Relaxed structures from a DFT study of the aqueous cleavage of the Si-N bond of Si(OH)-NH at a corner of the cage Si4(NH)6, whose other corners bear H (a cluster model of silicon nitride) by HF2⁻; 3 further explicit waters

They can include metastable forms and fragments. Learned potentials proposed many of the starting structures.

The reactants' complex (2 F, 17 H, 6 N, 4 O and 4 Si atoms, charge -1, singlet), relaxed in B3LYP-D4 in a continuum of water:
33
pbc="F F F"
O 2.317 0.915 -0.467
Si 1.249 -0.256 -0.313
N 1.41 -1.626 -1.333
Si 0.237 -2.904 -1.178
N 0.198 -3.316 0.511
Si -0.156 -2.015 1.606
N -1.683 -1.272 1.111
Si -1.788 -0.852 -0.56
N -1.305 -2.167 -1.552
N -0.438 0.383 -0.757
N 1.032 -0.788 1.305
F 2.25 2.477 -2.232
F -0.766 2.641 0.643
O -0.021 3.81 -1.669
O -1.881 1.273 2.623
O 1.711 2.811 1.604
H 2.298 1.645 -1.318
H 2.378 -1.928 -1.47
H 0.531 -4.051 -2.05
H -0.283 -4.191 0.736
H -0.238 -2.449 3.007
H -2.523 -1.748 1.456
H -3.056 -0.233 -0.962
H -1.531 -2.086 -2.547
H -0.616 1.259 -0.179
H 1.053 -0.047 2.01
H -0.431 0.709 -1.733
H -0.312 3.42 -0.812
H 0.812 3.33 -1.889
H -1.48 1.851 1.928
H -1.859 0.386 2.207
H 2.127 2.204 0.962
H 0.767 2.815 1.31

The products' complex (2 F, 17 H, 6 N, 4 O and 4 Si atoms, charge -1, singlet), relaxed in B3LYP-D4 in a continuum of water:
33
pbc="F F F"
O 2.825 -1.394 -0.882
Si 1.387 -2.071 -0.577
N 0.809 -1.918 1.038
Si -0.903 -1.721 1.344
N -1.735 -2.484 0.031
Si -1.566 -1.638 -1.469
N -2.299 -0.087 -1.302
Si -2.146 0.91 0.106
N -1.334 -0.051 1.296
N -1.255 2.378 -0.105
N 0.161 -1.518 -1.628
F 1.693 -3.651 -0.829
F 3.147 1.056 -0.455
O 1.209 2.039 -1.885
O 0.323 2.835 2.263
O 2.084 0.695 1.911
H 2.966 -0.4 -0.721
H 1.318 -2.454 1.744
H -1.205 -2.344 2.648
H -2.669 -2.845 0.234
H -2.199 -2.333 -2.608
H -2.8 0.311 -2.097
H -3.488 1.366 0.55
H -0.895 0.524 2.018
H -1.802 3.204 -0.354
H 0.489 -0.899 -2.37
H 0.942 2.075 2.166
H 1.972 1.698 -1.343
H 1.523 2.873 -2.262
H -0.421 2.33 -0.703
H -0.27 2.753 1.477
H 1.609 -0.14 1.72
H 2.529 0.901 1.046

An intermediate (2 F, 17 H, 6 N, 4 O and 4 Si atoms, charge -1, singlet), relaxed in B3LYP-D4 in a continuum of water:
33
pbc="F F F"
O 2.072 -0.426 1.712
Si 1.763 0.227 0.192
N 0.658 1.576 -0.071
Si -0.357 1.588 -1.489
N 0.617 1.075 -2.84
Si 1.382 -0.489 -2.717
N 0.058 -1.606 -2.502
Si -0.951 -1.228 -1.162
N -1.578 0.365 -1.31
N 0.181 -1.086 0.237
N 2.355 -0.505 -1.285
F 3.131 1.26 0.362
F -1.741 -0.654 2.358
O -0.949 1.877 2.3
O 0.37 -1.495 3.708
O -3.745 0.076 0.871
H 2.856 -0.04 2.13
H 1.178 2.454 0.009
H -0.939 2.927 -1.697
H 0.153 1.22 -3.742
H 2.184 -0.814 -3.91
H 0.27 -2.599 -2.622
H -1.972 -2.252 -0.891
H -2.351 0.55 -0.657
H 0.625 -1.988 0.441
H 3.32 -0.225 -1.467
H -1.28 0.95 2.397
H -0.403 1.823 1.481
H -0.385 -0.864 1.077
H -0.481 -1.215 3.287
H 1.038 -1.169 3.069
H -4.075 0.899 1.26
H -3.004 -0.212 1.472
